Computed properties of Ta7Ag6 (R-3m)

Ta7Ag6 was derived from Ta7Cu6 (R-3m; itself a constructed crystal) by replacing Cu by Ag.

Structure relaxed by r2SCAN in the program VASP. Relaxed separately: PBEsol (VASP), the machine-learned potential PET-OMAD-S and N12 (VASP).

Computing times, on virtual CPUs of a shared Intel Xeon server
Method | k-points | One run
r2SCAN (VASP) | 7×7×7 | 3 min on 16 CPUs
PBEsol (VASP) | 7×7×7 | 4.7 min on 2 CPUs
N12 (VASP) | 7×7×7 | 3.6 min on 4 CPUs
PET-OMAD-S | n/a | under 1 s on 1 CPU
One run is the wall time to compute the 13-atom cell from scratch, at fixed geometry with those k-points, plus any analysis of its bands, orbitals and charges, which differs between methods.

N12 is a nonseparable gradient functional of the Minnesota family, fitted to molecules and solids. The density of states is a broadened average over interpolated bands, and can be 20% or more from the value at the Fermi level itself.

The crystal is trigonal, R-3m (No. 166, hexagonal axes), with a = 5.226 Å, c = 28.978 Å. Its sites are Ag 18h (0.3358, 0.1679, 0.0782); Ta 3a (0, 0, 0), 6c (0, 0, 0.1629), 6c (0, 0, 0.3491), 6c (0, 0, 0.4567).

Formation energy (eV/atom): r2SCAN gives 0.444, PBEsol gives 0.385, PET-OMAD-S gives 0.359, N12 gives 0.476
Volume per atom (Å³): r2SCAN gives 17.57, PBEsol gives 17.15, PET-OMAD-S gives 17.11, N12 gives 17.31
Bulk modulus (GPa): PET-OMAD-S gives 185
Density of states within 0.4 eV of E_F (states/eV per atom): r2SCAN gives 0.78, PBEsol gives 0.82, N12 gives 0.86

It has no band gap in r2SCAN, and the states at the Fermi level are mainly Ta d.

At 0 K, PET-OMAD-S finds no imaginary vibration in a supercell of 52 atoms. In r2SCAN it is unstable against its elements.